Relaxed point defects in HgZnSeS (R3m)

Each is one defect in a periodic cell, named by the atoms that it adds and removes. Nearby atoms may have rearranged, and its site needn't be the most stable one. Unless it was free, the lattice is the bulk crystal's, which may come from another functional.

One interstitial H atom (HHg12S12Se12Zn12, charge +1), loosely relaxed in r2SCAN:
49
Lattice="-8.1826 2.3621 -6.701 -2.0457 -8.2674 -6.701 -10.2283 1.1811 6.701" pbc="T T T"
Hg -10.204 -5.892 -13.354
Zn -10.263 -3.514 -10.128
Se -12.3 -4.732 -9.408
Se -8.204 -4.74 -9.443
Hg -7.781 -4.497 -6.936
Hg -12.39 -4.476 -6.836
Hg -10.201 -1.122 -6.754
Hg -16.326 -4.729 -6.666
S -16.353 -2.355 -5.759
S -10.429 -6.022 -5.675
S -14.269 -5.888 -5.734
S -6.159 -5.933 -5.73
S -8.219 -2.374 -5.73
S -12.244 -2.29 -5.689
S -10.222 1.184 -5.707
Zn -16.346 -2.358 -3.461
Zn -14.303 -5.899 -3.415
Zn -6.184 -5.897 -3.407
Zn -12.289 -2.383 -3.368
Zn -8.196 -2.41 -3.406
Zn -4.104 -2.371 -3.426
Zn -10.29 1.145 -3.395
Zn -6.125 1.132 -3.429
Zn -14.348 1.181 -3.36
Zn -10.243 -5.914 -3.312
Se -2.051 -3.536 -2.67
Se -8.201 -0.02 -2.71
Se -4.085 -0.011 -2.669
Se -8.196 -7.093 -2.618
Se -14.342 -3.554 -2.637
Se -10.242 -3.551 -2.62
Se -6.142 -3.548 -2.644
Se -16.387 -0.021 -2.64
Se -12.307 -0.019 -2.618
Hg -8.021 -0.229 -0.142
Hg -4.027 -0.009 -0.054
Hg -14.293 -3.536 0.009
Hg -10.214 -3.509 0.03
Hg -6.115 -3.528 -0.002
Hg -16.35 0.016 0.007
Hg -12.256 0.011 0.023
S -12.271 -4.713 0.967
S -14.322 -1.182 0.964
S -6.06 -1.189 1.018
S -10.187 -1.147 0.961
S -16.352 2.355 0.966
H -9.543 1.568 1.234
Zn -10.215 -1.176 3.279
Se -10.25 1.165 4.108

One interstitial H atom (HHg12S12Se12Zn12, charge -1), relaxed in r2SCAN:
49
Lattice="-8.1826 2.3621 -6.701 -2.0457 -8.2674 -6.701 -10.2283 1.1811 6.701" pbc="T T T"
Zn -10.203 -3.545 -10.164
Se -12.268 -4.658 -9.304
Se -8.19 -4.729 -9.337
Hg -10.518 -0.963 -6.78
Hg -4.171 -4.834 -6.658
Hg -16.282 -4.702 -6.687
Hg -12.231 -4.719 -6.661
Hg -6.282 -1.192 -6.68
Hg -8.081 -4.645 -6.648
S -6.192 -6.109 -5.807
S -14.29 -5.957 -5.76
S -8.415 -2.275 -5.816
S -10.181 -5.879 -5.733
S -16.364 -2.356 -5.738
S -12.383 -2.437 -5.64
S -10.008 1.33 -5.552
Zn -6.14 -5.934 -3.492
Zn -4.079 -2.362 -3.475
Zn -8.224 -2.338 -3.495
Zn -6.123 1.199 -3.452
Zn -14.309 -5.892 -3.45
Zn -10.231 -5.912 -3.425
Zn -16.384 -2.371 -3.422
Zn -12.306 -2.383 -3.356
Zn -14.332 1.173 -3.362
Zn -10.158 1.244 -3.293
Se -2.015 -3.557 -2.796
Se -4.082 0.022 -2.767
Se -6.174 -3.553 -2.746
Se -8.183 -7.085 -2.639
Se -14.356 -3.56 -2.621
Se -10.233 -3.548 -2.644
Se -16.389 -0.012 -2.639
Se -12.254 0.007 -2.647
Se -8.138 -0.011 -2.616
H -3.822 -2.248 -0.606
Hg -6.104 -3.528 -0.081
Hg -4.032 -0.333 -0.071
Hg -12.155 -7.028 -0.031
Hg -10.175 -3.478 0.011
Hg -12.379 -0.06 -0.001
Hg -8.13 0.038 0.025
S -12.249 -4.679 0.924
S -14.437 -1.239 0.903
S -10.243 -1.119 0.919
S -16.306 2.354 0.934
S -6.224 -1.229 1.048
Zn -10.216 -1.191 3.226
Se -10.224 1.174 4.031
